Relaxed surfaces of SiTiAs (P4/nmm)

Miller indices refer to the conventional cell with roughly a = 3.5 Å, c = 7.6 Å. A slab's termination, or an adsorbate's site, needn't be the most stable one. Unless it was free, the lattice is the bulk crystal's, which may come from another functional.

A (001) slab (2 As, 2 Si and 2 Ti atoms), relaxed in RPBE:
6
Lattice="3.5015 0 0 0 3.5015 0 0 0 20.7987" pbc="T T F"
As 2.626 2.626 7.53
Ti 0.875 0.875 8.362
Si 2.626 0.875 10.399
Si 0.875 2.626 10.399
Ti 2.626 2.626 12.437
As 0.875 0.875 13.269

A (001) slab with CO added as an adsorbate (4 As, 1 C, 1 O, 4 Si and 4 Ti atoms), relaxed in RPBE with the first 8 atoms held:
14
Lattice="3.5015 3.5015 0 -3.5015 3.5015 0 0 0 20.7987" pbc="T T F"
As -0.875 2.626 6.28
As 2.626 2.626 6.28
Ti 0.875 0.875 7.112
Ti 0.875 4.377 7.112
Si -0.875 0.875 9.149
Si -2.626 2.626 9.149
Si 0.875 2.626 9.149
Si -0.875 4.377 9.149
Ti -0.876 2.627 11.142
Ti 2.625 2.626 11.253
As 0.874 4.377 11.949
As 0.874 0.875 11.951
C 2.621 2.633 13.399
O 2.62 2.635 14.555
